Relaxed crystal structures

Ca3Bi2O (Pbam), relaxed in r2SCAN:
{"group": "Pbam", "cell": {"a": 11.873, "b": 14.041, "c": 3.935}, "sites": [["Bi", "4g", 0.1202, 0.9629, 0], ["Bi", "4g", 0.547, 0.1455, 0], ["Ca", "4h", 0.0714, 0.1555, 0.5], ["Ca", "4h", 0.3441, 0.0368, 0.5], ["Ca", "4g", 0.2939, 0.2448, 0], ["O", "4h", 0.2551, 0.1747, 0.5]]}

BiScO4 (P2/c), relaxed in PBEsol:
{"group": "P2/c", "cell": {"a": 4.904, "b": 5.789, "c": 5.316, "beta": 91.32}, "sites": [["Bi", "2e", 0, 0.1767, 0.25], ["Sc", "2f", 0.5, 0.6648, 0.25], ["O", "4g", 0.2312, 0.1049, 0.9256], ["O", "4g", 0.2732, 0.3993, 0.4225]]}

Ba3Hf2O7 (I4/mmm), no spin, relaxed in r2SCAN:
{"group": "I4/mmm", "cell": {"a": 4.174, "c": 21.812}, "sites": [["Ba", "2a", 0, 0, 0], ["Ba", "4e", 0, 0, 0.1861], ["Hf", "4e", 0, 0, 0.4032], ["O", "2b", 0, 0, 0.5], ["O", "4e", 0, 0, 0.3078], ["O", "8g", 0, 0.5, 0.0959]]}
